Relaxed crystal structures

Ti5O (C2/c), relaxed in r2SCAN:
{"group": "C2/c", "cell": {"a": 9.899, "b": 5.11, "c": 7.571, "beta": 111.31}, "sites": [["Ti", "4e", 0, 0.1585, 0.25], ["Ti", "8f", 0.1037, 0.3307, 0.9488], ["Ti", "8f", 0.201, 0.1643, 0.647], ["O", "4a", 0, 0, 0]]}
